Relaxed point defects in BrPS2Zn4 (Pmn21)

Each is one defect in a periodic cell, named by the atoms that it adds and removes. Nearby atoms may have rearranged, and its site needn't be the most stable one. Unless it was free, the lattice is the bulk crystal's, which may come from another functional.

One interstitial P atom (Br8P9S16Zn32, charge +1), loosely relaxed in r2SCAN:
65
Lattice="7.7869 6.8188 -6.433 7.7869 -6.8188 -6.433 -7.7869 6.8188 -6.433" pbc="T T T"
Zn 7.689 5.72 -16.534
S 9.642 4.551 -16.096
S 5.725 4.534 -16.021
Zn 2.048 4.453 -13.939
Zn 7.779 1.423 -13.81
Zn 9.937 4.459 -13.788
Zn 2.2 11.291 -13.751
Zn 5.538 4.434 -13.642
Zn 3.86 1.068 -13.444
Zn 3.799 7.917 -13.414
Zn 11.674 1.173 -13.34
S 1.921 2.316 -12.999
S 5.798 2.28 -12.866
P 3.701 5.644 -12.907
Br 7.711 5.668 -12.852
S 1.895 9.155 -12.868
S 9.694 2.333 -12.832
Br 0.007 12.529 -12.804
P 2.815 6.029 -10.932
Zn 11.659 -1.419 -10.746
Zn 1.656 2.203 -10.716
Zn 3.85 -1.44 -10.599
Zn 6.081 2.19 -10.581
Zn -1.708 2.357 -10.567
Zn 9.465 2.364 -10.52
Zn -1.753 9.194 -10.455
Zn 1.628 9.192 -10.543
Zn 7.815 -1.074 -10.226
Zn -0.228 5.749 -10.168
Zn 7.999 5.749 -10.193
S 1.734 4.412 -9.867
S 9.723 -2.344 -9.798
Zn 4.675 5.704 -9.802
S 5.883 -2.23 -9.708
P -0.037 1.122 -9.677
Br 3.864 1.217 -9.665
S 9.838 4.486 -9.65
P 7.816 1.097 -9.636
Br 11.673 1.094 -9.649
S -2.048 4.464 -9.643
P -0.046 7.949 -9.628
S 6.292 4.301 -9.479
Br 3.933 8.625 -9.423
Zn 7.734 -5.394 -7.458
Zn 5.552 -2.331 -7.395
Zn 7.736 1.426 -7.387
Zn -0.033 1.464 -7.44
Zn 2.177 4.495 -7.449
Zn -2.265 4.443 -7.315
Zn 5.719 4.439 -7.186
Zn 3.864 1.115 -6.956
P 3.911 5.719 -6.611
Br 7.717 -1.152 -6.462
P 3.848 -1.109 -6.505
S -2.007 2.276 -6.476
S 1.919 2.362 -6.523
Br 0.001 5.642 -6.493
S 5.85 -4.459 -6.439
S 5.815 2.292 -6.36
P -3.915 5.701 -6.415
Zn 3.901 -1.424 -4.262
Zn 1.655 2.329 -4.193
Zn -1.674 2.446 -4.176
P -0.051 1.125 -3.282
Br 3.845 1.143 -3.238

One interstitial P atom (Br8P9S16Zn32, charge +3), loosely relaxed in r2SCAN:
65
Lattice="7.7869 6.8188 -6.433 7.7869 -6.8188 -6.433 -7.7869 6.8188 -6.433" pbc="T T T"
Zn 7.787 5.635 -16.455
S 5.831 4.473 -16.125
S 9.742 4.473 -16.125
Zn 7.785 1.458 -13.917
Zn 5.498 4.388 -13.831
Zn 10.073 4.386 -13.831
Zn 2.166 4.504 -13.771
Zn 2.22 11.26 -13.803
Zn 3.801 7.839 -13.572
Zn 3.92 1.07 -13.394
Zn 11.652 1.069 -13.394
S 1.942 2.298 -12.972
S 5.839 2.291 -12.927
S 9.732 2.289 -12.927
Br 7.787 5.514 -12.874
P 3.903 5.688 -12.913
S 1.968 9.126 -12.941
Br -0.001 12.526 -12.823
Zn 3.869 -1.443 -10.664
Zn 11.703 -1.442 -10.661
Zn -1.748 2.386 -10.665
Zn 1.747 2.385 -10.664
Zn 3.924 5.38 -10.671
Zn 6.11 2.315 -10.616
Zn 9.462 2.314 -10.615
Zn -1.667 9.162 -10.633
Zn 1.665 9.162 -10.633
Zn -0.001 5.725 -10.251
Zn 7.785 -1.092 -10.231
Zn 7.786 5.516 -10.071
S 5.833 -2.286 -9.689
S 9.739 -2.285 -9.687
P -0.002 1.145 -9.727
Br 3.862 1.136 -9.729
P 7.786 1.103 -9.695
Br 11.711 1.136 -9.727
S 5.811 4.442 -9.679
S 9.761 4.442 -9.68
S -1.965 4.51 -9.737
S 1.962 4.51 -9.737
P -0.001 7.929 -9.724
Br 3.889 7.957 -9.712
P 0.001 2.507 -8.108
Zn 7.785 1.432 -7.45
Zn 5.565 4.441 -7.369
Zn -2.166 4.599 -7.413
Zn 2.164 4.602 -7.413
Zn 7.783 -5.518 -7.314
Zn 5.619 -2.315 -7.341
Zn 3.982 1.02 -7.14
S -1.76 2.217 -6.687
S 1.758 2.217 -6.692
S 5.84 -4.52 -6.538
Br 7.786 -1.163 -6.471
P 3.882 -1.132 -6.484
S 5.815 2.306 -6.508
P -3.904 5.676 -6.474
Br -0.001 5.686 -6.468
P 3.902 5.676 -6.473
Zn 0.002 1 -5.624
Zn 3.861 -1.442 -4.242
Zn -1.789 2.353 -3.763
Zn 1.789 2.351 -3.746
P -0.002 1.005 -3.27
Br 3.898 1.136 -3.277

One interstitial P atom (Br8P9S16Zn32, charge -1), relaxed in r2SCAN:
65
Lattice="7.7869 6.8188 -6.433 7.7869 -6.8188 -6.433 -7.7869 6.8188 -6.433" pbc="T T T"
Zn 7.786 5.739 -16.625
S 5.808 4.531 -16.278
S 9.666 4.483 -16.03
Zn 5.634 4.772 -14.022
Zn 7.923 1.456 -13.906
Zn 2.243 4.455 -13.786
Zn 2.136 11.217 -13.758
Zn 9.98 4.553 -13.707
Zn 11.691 1.155 -13.47
Zn 3.574 1.01 -13.252
Zn 3.87 7.978 -13.324
S 1.67 2.358 -12.889
S 9.819 2.364 -12.871
S 6.615 3.042 -12.897
P 3.911 5.757 -12.939
Br -0.009 5.657 -12.837
Br 7.943 6.001 -12.814
S 1.9 9.128 -12.803
Br -0.006 12.524 -12.843
P 4.833 2.416 -11.977
Zn 4.094 4.53 -11.013
Zn 11.6 -1.381 -10.685
Zn 3.819 -1.442 -10.58
Zn 1.53 2.338 -10.55
Zn 9.418 2.364 -10.58
Zn -1.785 2.343 -10.527
Zn -1.715 9.132 -10.528
Zn 1.698 9.147 -10.472
Zn 7.763 -1.151 -10.154
Zn 0.06 5.667 -10.183
Zn 6.088 2.138 -10.133
Zn 7.782 5.724 -10.118
S 9.731 -2.34 -9.673
S 2.011 4.447 -9.739
P -0.018 7.879 -9.684
Br 3.869 8.044 -9.654
S 5.803 -2.31 -9.644
P -0.119 1.113 -9.625
Br 11.642 1.164 -9.634
S -1.925 4.501 -9.621
S 9.728 4.485 -9.643
P 7.912 1.017 -9.536
S 5.958 4.453 -9.516
Br -3.916 7.981 -9.546
Br 3.555 0.904 -9.376
Zn 7.607 -5.324 -7.459
Zn 0.002 1.511 -7.383
Zn 2.24 4.504 -7.427
Zn 5.559 -2.296 -7.322
Zn 7.778 1.372 -7.298
Zn -2.225 4.527 -7.309
Zn 5.585 4.523 -7.255
Zn 3.825 1.122 -6.839
P 3.855 5.774 -6.49
S 5.764 -4.436 -6.417
P 3.906 -1.091 -6.351
S 5.812 2.322 -6.419
S -1.971 2.386 -6.435
S 1.928 2.429 -6.414
P -3.992 5.624 -6.415
Br -0.037 5.75 -6.408
Zn 3.909 -1.455 -4.116
Zn -1.771 2.347 -4.11
Zn 1.664 2.346 -4.097
P -0.053 1.132 -3.247

One interstitial P atom (Br8P9S16Zn32, charge -3), loosely relaxed in r2SCAN:
65
Lattice="7.7869 6.8188 -6.433 7.7869 -6.8188 -6.433 -7.7869 6.8188 -6.433" pbc="T T T"
Zn 7.786 5.664 -16.606
S 5.828 4.44 -16.104
S 9.746 4.441 -16.104
Zn 7.785 1.273 -13.987
Zn 5.494 4.467 -13.801
Zn 10.083 4.465 -13.8
Zn 2.289 11.425 -13.747
Zn 2.019 4.25 -13.457
Zn 4.222 0.892 -13.38
Zn 11.352 0.895 -13.378
Zn 3.79 7.845 -13.387
S 5.949 2.336 -12.986
S 9.623 2.336 -12.987
S 2.322 1.932 -12.88
S 13.25 1.937 -12.877
P 3.789 5.623 -12.86
S 2.005 9.298 -12.903
Br 7.787 5.613 -12.778
Br 0 12.429 -12.838
P 0.001 3.902 -12.271
Zn -1.439 2.402 -10.765
Zn 1.44 2.399 -10.768
Zn 6.031 2.437 -10.656
Zn 9.541 2.438 -10.657
Zn 3.839 5.349 -10.604
Zn -1.655 9.108 -10.595
Zn 1.655 9.109 -10.595
Zn 3.984 -1.443 -10.508
Zn 11.59 -1.441 -10.507
Zn 0.001 5.471 -10.462
Zn 7.787 5.8 -10.038
P 7.787 1.329 -9.835
P 0 7.74 -9.815
Br -3.847 7.927 -9.671
Br 3.847 7.927 -9.67
Zn 7.787 -0.963 -9.553
P 0 1.027 -9.607
Br 3.99 1.077 -9.583
Br 11.582 1.076 -9.582
S -2.021 4.379 -9.55
S 5.826 4.559 -9.643
S 9.748 4.559 -9.643
S 5.868 -2.35 -9.482
S 9.707 -2.349 -9.48
S 2.022 4.378 -9.55
Zn 7.785 1.998 -7.643
Zn 0 1.281 -7.358
Zn -2.128 4.257 -7.269
Zn 2.129 4.26 -7.269
Zn 5.499 4.609 -7.315
Zn 7.784 -4.967 -7.245
Zn 5.769 -2.565 -7.025
Br 7.783 -0.24 -6.956
Zn 3.996 1.027 -6.953
S 5.78 2.482 -6.469
Br 0 5.608 -6.463
P 3.999 -1.194 -6.426
S -1.937 2.135 -6.353
S 1.937 2.137 -6.352
P -3.709 5.566 -6.343
P 3.711 5.569 -6.343
Zn 3.948 -1.468 -4.17
Zn -1.658 2.375 -4.04
Zn 1.656 2.377 -4.039
P -0.001 1.186 -3.04

One interstitial P atom (Br8P9S16Zn32, charge +2, atomic moments summing to 0.6 μB), loosely relaxed in r2SCAN:
65
Lattice="7.7869 6.8188 -6.433 7.7869 -6.8188 -6.433 -7.7869 6.8188 -6.433" pbc="T T T"
Zn 7.718 5.685 -16.559
S 5.735 4.51 -16.054
S 9.671 4.518 -16.11
Zn 2.051 4.429 -13.926
Zn 7.78 1.402 -13.833
Zn 9.931 4.462 -13.795
Zn 2.213 11.285 -13.773
Zn 5.576 4.414 -13.691
Zn 3.879 1.06 -13.482
Zn 3.84 7.909 -13.327
Zn 11.653 1.231 -13.238
S 1.93 2.287 -13.027
S 5.803 2.286 -12.887
Br 7.685 5.66 -12.885
S 1.916 9.135 -12.886
S 9.674 2.338 -12.835
P 3.698 5.614 -12.819
Br 0.005 12.513 -12.828
Zn 1.677 2.086 -10.757
P 2.967 5.768 -10.822
Zn 11.686 -1.35 -10.724
Zn 3.866 -1.435 -10.624
Zn -1.688 2.343 -10.556
Zn 6.034 2.332 -10.572
Zn 1.646 9.194 -10.579
Zn 9.429 2.398 -10.522
Zn -1.718 9.148 -10.471
Zn -0.246 5.737 -10.258
Zn 7.787 -1.022 -10.219
Zn 7.903 5.748 -10.187
S 1.699 4.32 -9.905
S 9.743 -2.269 -9.798
S 5.882 -2.223 -9.714
P -0.031 1.084 -9.678
Br 3.867 1.195 -9.687
P 7.754 1.164 -9.664
S -2.052 4.458 -9.68
S 9.78 4.508 -9.658
P 0.017 7.91 -9.655
Br 11.66 1.058 -9.643
S 6.055 4.482 -9.559
Br 3.999 8.576 -9.447
Zn 4.462 6.052 -9.058
Zn 7.731 -5.381 -7.491
Zn 5.542 -2.335 -7.402
Zn -0.014 1.436 -7.438
Zn 7.75 1.432 -7.411
Zn -2.264 4.442 -7.356
Zn 2.11 4.468 -7.432
Zn 5.78 4.382 -7.212
Zn 3.869 1.1 -6.988
P 3.905 5.719 -6.69
Br 7.727 -1.159 -6.502
P 3.84 -1.116 -6.51
S -1.981 2.285 -6.49
S 1.934 2.349 -6.518
Br 0.001 5.65 -6.508
S 5.856 -4.465 -6.432
S 5.826 2.265 -6.371
P -3.906 5.699 -6.44
Zn 3.859 -1.435 -4.267
Zn 1.705 2.376 -4.178
Zn -1.595 2.482 -4.202
P 0.004 1.146 -3.309
Br 3.879 1.148 -3.262

One interstitial P atom (Br8P9S16Zn32, charge -2, atomic moments summing to 0.6 μB), relaxed in r2SCAN:
65
Lattice="7.7869 6.8188 -6.433 7.7869 -6.8188 -6.433 -7.7869 6.8188 -6.433" pbc="T T T"
Zn 7.786 5.704 -16.633
S 5.852 4.451 -16.1
S 9.72 4.452 -16.1
Zn 7.786 1.297 -13.947
Zn 5.519 4.47 -13.794
Zn 10.052 4.471 -13.794
Zn 2.274 11.387 -13.746
Zn 2.055 4.247 -13.504
Zn 4.132 0.913 -13.391
Zn 11.44 0.914 -13.391
Zn 3.796 7.835 -13.389
S 5.904 2.32 -12.976
S 9.67 2.32 -12.977
P 3.8 5.615 -12.857
S 1.99 9.258 -12.891
S 2.203 1.95 -12.833
Br 7.787 5.615 -12.802
Br 0.001 12.411 -12.844
P 0.002 4.153 -12.337
Zn 6.038 2.439 -10.655
Zn 9.536 2.439 -10.655
Zn -1.586 2.377 -10.637
Zn 1.591 2.371 -10.634
Zn 3.856 5.366 -10.597
Zn -1.651 9.109 -10.578
Zn 1.651 9.109 -10.577
Zn 3.951 -1.471 -10.525
Zn 11.622 -1.467 -10.525
Zn 0.001 5.475 -10.367
Zn 7.787 5.784 -10.05
P 7.787 1.315 -9.828
P 0 7.748 -9.779
Zn 7.786 -1.003 -9.694
P -0.001 1.079 -9.623
Br 3.972 1.09 -9.591
Br 11.603 1.091 -9.591
S 5.83 4.55 -9.64
S 9.744 4.549 -9.64
Br -3.86 7.931 -9.65
Br 3.86 7.93 -9.65
S 5.848 -2.366 -9.512
S 9.725 -2.364 -9.512
S -2.029 4.398 -9.536
S 2.03 4.396 -9.537
Zn 7.788 1.994 -7.629
Zn 0 1.322 -7.36
Zn 7.787 -5.059 -7.283
Zn 5.513 4.571 -7.314
Zn -2.139 4.287 -7.248
Zn 2.141 4.285 -7.248
Zn 5.731 -2.574 -7.07
Br 7.777 -0.338 -7.077
Zn 3.993 1.015 -6.956
S 5.797 2.441 -6.459
S 5.584 -4.87 -6.4
P 3.985 -1.205 -6.424
S -1.952 2.149 -6.37
S 1.952 2.148 -6.369
P -3.75 5.581 -6.351
Br 0 5.594 -6.421
P 3.749 5.582 -6.352
Zn 3.931 -1.453 -4.164
Zn -1.666 2.36 -4.062
Zn 1.666 2.361 -4.061
P 0 1.173 -3.081

One interstitial Zn atom (Br8P8S16Zn33, charge +2), relaxed in r2SCAN:
65
Lattice="7.7869 6.8188 -6.433 7.7869 -6.8188 -6.433 -7.7869 6.8188 -6.433" pbc="T T T"
Zn 7.721 5.573 -16.375
S 9.737 4.453 -16.054
Br 3.957 7.956 -16.08
S 5.766 4.473 -16.047
Zn 7.814 1.467 -13.846
Zn 2.141 4.609 -13.801
Zn 2.177 11.223 -13.815
Zn 5.558 4.467 -13.715
Zn 9.981 4.466 -13.706
Zn 4.007 1.18 -13.501
Zn 11.674 1.103 -13.392
Zn 3.899 7.907 -13.394
S 1.945 2.299 -12.852
S 9.741 2.321 -12.856
Br 7.767 5.705 -12.874
S 1.967 9.132 -12.866
S 5.883 2.336 -12.848
Br -0.025 5.66 -12.836
P 3.87 5.7 -12.849
Zn 1.741 0.124 -11.718
Zn 11.648 -1.403 -10.615
Zn -1.672 2.322 -10.553
Zn 3.883 5.437 -10.594
Zn 3.938 -1.468 -10.517
Zn 9.493 2.318 -10.539
Zn 6.14 2.362 -10.521
Zn 1.708 9.114 -10.547
Zn -1.692 9.164 -10.54
Zn 1.789 2.519 -10.448
Zn 7.772 -1.096 -10.169
Zn -0.086 5.728 -10.129
Zn 7.776 5.708 -10.097
P 0.113 1.053 -9.784
S 5.855 -2.365 -9.658
S 9.711 -2.329 -9.662
S 5.814 4.501 -9.656
S 9.732 4.483 -9.671
P -0.009 7.939 -9.653
P 7.806 1.106 -9.633
Br 3.921 1.187 -9.61
S -1.987 4.459 -9.586
S 1.917 4.595 -9.602
Br -3.894 7.955 -9.635
Br 3.91 7.974 -9.645
Zn 7.703 -5.219 -7.508
Zn 0.067 1.373 -7.447
Zn 7.785 1.445 -7.387
Zn 5.42 4.396 -7.371
Zn 5.57 -2.324 -7.327
Zn -2.266 4.486 -7.256
Zn 2.133 4.512 -7.27
Zn 3.898 1.108 -6.886
S -1.931 2.317 -6.511
S 1.943 2.335 -6.464
Br 7.723 5.617 -6.463
S 5.82 -4.47 -6.429
P 3.884 -1.107 -6.436
S 5.837 2.324 -6.424
Br -0.126 5.677 -6.416
P 3.851 5.719 -6.428
P -4.08 5.81 -6.348
Zn 3.896 -1.485 -4.204
Zn -1.696 2.314 -4.179
Zn 1.692 2.352 -4.141
P 0.007 1.121 -3.269

Br in place of one Zn atom (Br9P8S16Zn31, charge +1), relaxed in r2SCAN:
64
Lattice="7.7869 6.8188 -6.433 7.7869 -6.8188 -6.433 -7.7869 6.8188 -6.433" pbc="T T T"
Zn 7.786 5.568 -16.563
Br 3.953 7.973 -16.054
S 5.823 4.473 -16.031
S 9.751 4.475 -16.032
Zn 7.788 1.42 -13.785
Zn 2.193 4.498 -13.755
Zn 5.611 4.438 -13.689
Zn 9.963 4.438 -13.69
Zn 2.181 11.257 -13.733
Zn 3.892 1.107 -13.364
Zn 11.682 1.109 -13.365
Zn 3.776 7.898 -13.311
S 1.93 2.328 -12.91
P 3.901 5.686 -12.853
S 5.819 2.271 -12.836
S 9.755 2.273 -12.834
Br 7.788 5.38 -12.757
Br 0 5.664 -12.828
S 1.872 9.139 -12.817
Br 0.001 12.514 -12.823
Zn 3.89 -1.444 -10.583
Zn 11.686 -1.444 -10.584
Zn -1.779 2.411 -10.615
Zn 1.781 2.411 -10.615
Zn 3.919 5.373 -10.6
Zn 6.088 2.339 -10.516
Zn 9.486 2.338 -10.515
Zn -1.681 9.147 -10.491
Zn 1.682 9.149 -10.491
Zn 0.001 5.717 -10.152
Zn 7.788 5.681 -10.182
Zn 7.788 -1.113 -10.146
P 0.001 1.063 -9.921
P 7.786 1.1 -9.65
S 5.84 -2.325 -9.631
S 9.737 -2.324 -9.631
Br 3.836 1.154 -9.621
S -1.947 4.494 -9.642
S 1.949 4.495 -9.643
S 5.837 4.48 -9.614
S 9.74 4.48 -9.615
Br -3.889 7.941 -9.6
P 0.001 7.915 -9.6
Br 3.892 7.941 -9.601
Br 0.001 1.598 -7.777
Zn 7.788 -5.377 -7.486
Zn 7.788 1.405 -7.401
Zn 5.593 -2.322 -7.322
Zn 5.608 4.437 -7.299
Zn -2.243 4.567 -7.333
Zn 2.244 4.569 -7.333
Zn 4.011 1.078 -6.877
S 5.859 -4.491 -6.477
P 3.886 -1.134 -6.419
S 5.916 2.319 -6.384
Br 0 5.619 -6.419
P -3.962 5.725 -6.395
P 3.964 5.726 -6.397
S -2.297 2.499 -6.338
S 2.299 2.5 -6.339
Zn 3.871 -1.444 -4.166
Zn -1.737 2.341 -4.113
Zn 1.739 2.343 -4.115
P 0.002 1.109 -3.305

Br in place of one Zn atom (Br9P8S16Zn31, charge -1), relaxed in r2SCAN:
64
Lattice="7.7869 6.8188 -6.433 7.7869 -6.8188 -6.433 -7.7869 6.8188 -6.433" pbc="T T T"
Zn 7.841 5.718 -16.595
S 9.765 4.481 -16.098
S 5.805 4.672 -16.069
Zn 2.187 4.485 -13.801
Zn 5.598 4.486 -13.753
Zn 10.031 4.469 -13.777
Zn 2.22 11.297 -13.775
Zn 7.847 1.493 -13.681
Zn 3.902 1.104 -13.417
Zn 11.729 1.074 -13.389
Zn 3.949 7.879 -13.377
S 1.974 2.325 -12.881
S 5.837 2.336 -12.853
Br 7.818 5.648 -12.866
P 3.895 5.674 -12.867
S 1.991 9.114 -12.933
S 9.826 2.342 -12.811
Br 0.016 12.467 -12.843
Zn 3.915 -1.394 -10.606
Zn 11.612 -1.398 -10.636
Zn -1.679 2.197 -10.586
Zn 3.884 5.227 -10.644
Zn 1.869 9.16 -10.641
Zn 6.088 2.337 -10.53
Zn 9.492 2.342 -10.497
Zn 1.713 2.414 -10.539
Zn -1.712 9.415 -10.548
Zn 7.784 -1.104 -10.224
Zn 7.733 5.721 -10.159
Br -0.803 6.361 -9.862
S 5.842 -2.327 -9.671
S 9.711 -2.344 -9.698
P 0.072 1.1 -9.67
P 7.782 1.105 -9.678
S 2.02 4.469 -9.66
Br 11.601 0.982 -9.625
Br 3.93 1.094 -9.603
S 5.85 4.474 -9.638
S 9.631 4.503 -9.643
Br 3.93 7.966 -9.646
Br -3.859 8.076 -9.649
S -2.399 4.039 -9.548
P 0.051 8.389 -9.537
Zn 7.837 -5.385 -7.408
Zn 7.804 1.338 -7.411
Zn 0.026 1.451 -7.426
Zn 2.287 4.422 -7.427
Zn 5.672 -2.324 -7.32
Zn -2.29 4.387 -7.312
Zn 5.602 4.443 -7.315
Zn 3.909 1.088 -6.897
Br 7.842 -1.171 -6.612
S 5.88 -4.519 -6.471
P 3.907 5.681 -6.456
P 3.932 -1.135 -6.438
S -1.906 2.278 -6.393
S 1.967 2.313 -6.438
S 5.882 2.3 -6.414
P -3.897 5.717 -6.427
Br 0.008 5.725 -6.447
Zn 3.82 -1.622 -4.233
Zn -1.669 2.341 -4.074
Zn 1.732 2.319 -4.113
P 0.03 1.106 -3.223

Br in place of one Zn atom (Br9P8S16Zn31, charge -3), loosely relaxed in r2SCAN:
64
Lattice="7.7869 6.8188 -6.433 7.7869 -6.8188 -6.433 -7.7869 6.8188 -6.433" pbc="T T T"
Zn 7.793 5.866 -16.354
S 9.731 4.442 -16.095
S 5.847 4.516 -16.003
Br 3.947 8 -16.045
Zn 7.794 1.443 -13.804
Zn 2.284 4.685 -13.833
Zn 2.283 11.142 -13.763
Zn 5.581 4.407 -13.668
Zn 9.84 4.653 -13.744
Zn 3.794 1.109 -13.431
Zn 11.715 1.197 -13.427
Zn 4.084 7.995 -13.222
S 2.121 2.589 -13.003
S 5.776 2.197 -12.884
S 9.755 2.321 -12.915
Br -0.018 5.725 -12.84
P 3.97 5.776 -12.827
S 2.006 9.021 -12.845
Br 7.704 4.895 -12.312
P -0.074 0.907 -11.217
Zn -1.706 2.388 -10.698
Zn 3.826 -1.398 -10.637
Zn 11.73 -1.364 -10.603
Zn 1.615 2.313 -10.628
Zn 6.027 2.36 -10.563
Zn 9.478 2.395 -10.609
Zn 3.796 5.315 -10.608
Zn 1.712 9.134 -10.535
Zn -1.679 9.211 -10.506
Zn 7.778 -0.992 -10.18
Zn -0.01 5.714 -10.107
Zn 7.76 5.743 -9.883
S 5.837 -2.219 -9.73
S 9.727 -2.182 -9.669
Br 3.888 7.933 -9.656
Br 3.826 1.175 -9.643
P 7.777 1.214 -9.647
S -1.921 4.449 -9.608
S 1.885 4.424 -9.587
S 5.707 4.464 -9.593
S 9.831 4.48 -9.634
P -0.004 7.94 -9.634
Br -3.864 7.961 -9.636
Br 0.49 0.373 -7.975
Zn 5.434 -2.096 -7.468
Zn 7.787 1.464 -7.373
Zn 5.511 4.379 -7.286
Zn -2.253 4.443 -7.233
Zn 2.274 4.57 -7.217
Zn 7.754 -5.367 -7.066
Br 7.808 5.12 -6.75
Zn 3.715 1.241 -6.725
S 5.629 -4.166 -6.603
P -3.953 5.727 -6.454
P 3.792 -0.988 -6.413
S 5.812 2.254 -6.382
S -1.867 2.396 -6.37
Br -0.001 5.755 -6.413
P 3.987 5.824 -6.415
S 2.003 2.582 -6.205
Zn 3.961 -1.492 -4.207
Zn -1.614 2.365 -4.093
Zn 1.643 2.395 -3.97
P -0.014 1.163 -2.966

Br in place of one Zn atom (Br9P8S16Zn31, charge -2, atomic moments summing to 0.6 μB), relaxed in r2SCAN:
64
Lattice="7.7869 6.8188 -6.433 7.7869 -6.8188 -6.433 -7.7869 6.8188 -6.433" pbc="T T T"
Zn 7.77 5.752 -16.399
S 9.726 4.469 -16.052
S 5.831 4.499 -16.015
Br 3.936 7.995 -16.042
Zn 7.787 1.426 -13.796
Zn 2.25 4.655 -13.831
Zn 2.232 11.202 -13.762
Zn 5.602 4.452 -13.666
Zn 9.929 4.483 -13.7
Zn 3.866 1.11 -13.428
Zn 11.712 1.135 -13.425
Zn 4.027 7.993 -13.205
S 2.093 2.521 -13.023
S 5.809 2.254 -12.864
S 9.757 2.272 -12.872
Br -0.016 5.698 -12.823
P 3.937 5.762 -12.835
S 1.97 9.076 -12.842
Br 7.76 5.125 -12.482
P -0.05 1.009 -10.98
Zn 1.728 2.401 -10.67
Zn 3.84 -1.394 -10.619
Zn 11.711 -1.383 -10.609
Zn -1.783 2.424 -10.634
Zn 9.477 2.363 -10.559
Zn 3.826 5.349 -10.604
Zn 6.037 2.355 -10.539
Zn -1.684 9.184 -10.512
Zn 1.699 9.154 -10.53
Zn 7.775 -1.02 -10.183
Zn -0.01 5.717 -10.093
Zn 7.768 5.734 -9.977
S 5.833 -2.236 -9.704
S 9.724 -2.212 -9.672
Br 3.825 1.183 -9.633
P 7.768 1.18 -9.633
S -1.945 4.483 -9.594
S 1.909 4.455 -9.589
S 5.749 4.475 -9.62
S 9.79 4.476 -9.64
P 0 7.943 -9.624
Br -3.863 7.956 -9.631
Br 3.873 7.952 -9.64
Br 0.299 0.634 -8.213
Zn 5.509 -2.172 -7.427
Zn 7.792 1.444 -7.367
Zn 5.549 4.398 -7.306
Zn -2.266 4.442 -7.215
Zn 2.26 4.494 -7.216
Zn 7.773 -5.347 -7.138
Zn 3.78 1.188 -6.746
Br 7.792 5.313 -6.695
S 5.688 -4.279 -6.564
P 3.826 -1.051 -6.425
S 5.836 2.271 -6.394
P -3.958 5.734 -6.436
Br -0.003 5.727 -6.406
P 3.964 5.767 -6.423
S -1.923 2.392 -6.346
S 2.015 2.479 -6.241
Zn 3.926 -1.465 -4.19
Zn -1.629 2.368 -4.089
Zn 1.648 2.38 -4.006
P -0.01 1.146 -3.022

S in place of one Zn atom (Br8P8S17Zn31, charge +2), loosely relaxed in r2SCAN:
64
Lattice="7.7869 6.8188 -6.433 7.7869 -6.8188 -6.433 -7.7869 6.8188 -6.433" pbc="T T T"
Zn 7.894 5.776 -16.703
S 9.756 4.542 -16.092
S 5.902 4.631 -16.125
Br 3.979 7.951 -16.084
Zn 7.76 1.457 -13.823
Zn 2.106 4.528 -13.75
Zn 5.595 4.524 -13.803
Zn 9.961 4.511 -13.761
Zn 2.219 11.283 -13.77
Zn 3.998 1.084 -13.361
Zn 11.575 1.093 -13.428
Zn 3.886 7.917 -13.344
S 5.839 2.383 -12.858
S 9.698 2.356 -12.888
P 3.854 5.682 -12.897
Br 7.761 5.785 -12.931
S 1.966 9.157 -12.861
S 1.744 2.316 -12.784
Zn 11.663 -1.452 -10.662
Zn 4.011 5.364 -10.67
Zn 3.963 -1.426 -10.584
Zn 9.535 2.335 -10.563
Zn -1.853 2.473 -10.617
Zn 6.177 2.273 -10.532
S 1.706 2.372 -10.499
Zn 1.709 9.199 -10.545
Zn -1.622 9.25 -10.514
Zn -0.205 5.793 -10.256
Zn 7.799 -1.143 -10.127
Zn 7.773 5.691 -10.091
P -0.001 1.322 -9.783
S 5.874 -2.4 -9.661
P 7.897 1.076 -9.655
S 1.764 4.379 -9.733
Br 3.893 7.896 -9.672
S 9.757 -2.371 -9.641
S 5.843 4.432 -9.648
S -2.025 4.53 -9.614
S 9.706 4.477 -9.641
Br -3.857 8.033 -9.583
P 0.036 7.953 -9.639
Br 4.252 0.902 -9.472
Zn 7.617 -5.448 -7.392
Zn 5.522 -2.352 -7.362
Zn 0.057 1.459 -7.385
Zn 7.811 1.487 -7.422
Zn 5.54 4.437 -7.334
Zn -2.219 4.481 -7.267
Zn 2.12 4.408 -7.238
Zn 4.017 1.061 -6.923
S 5.735 -4.509 -6.461
S -1.913 2.293 -6.476
P 3.839 5.691 -6.504
Br 7.73 -1.158 -6.427
P 3.874 -1.132 -6.397
S 1.996 2.261 -6.446
S 5.892 2.349 -6.398
Br -0.015 5.648 -6.431
P -3.925 5.713 -6.405
Br 7.755 5.703 -6.42
Zn 3.822 -1.427 -4.16
Zn -1.66 2.296 -4.128
Zn 1.742 2.303 -4.1
P 0.037 1.094 -3.21
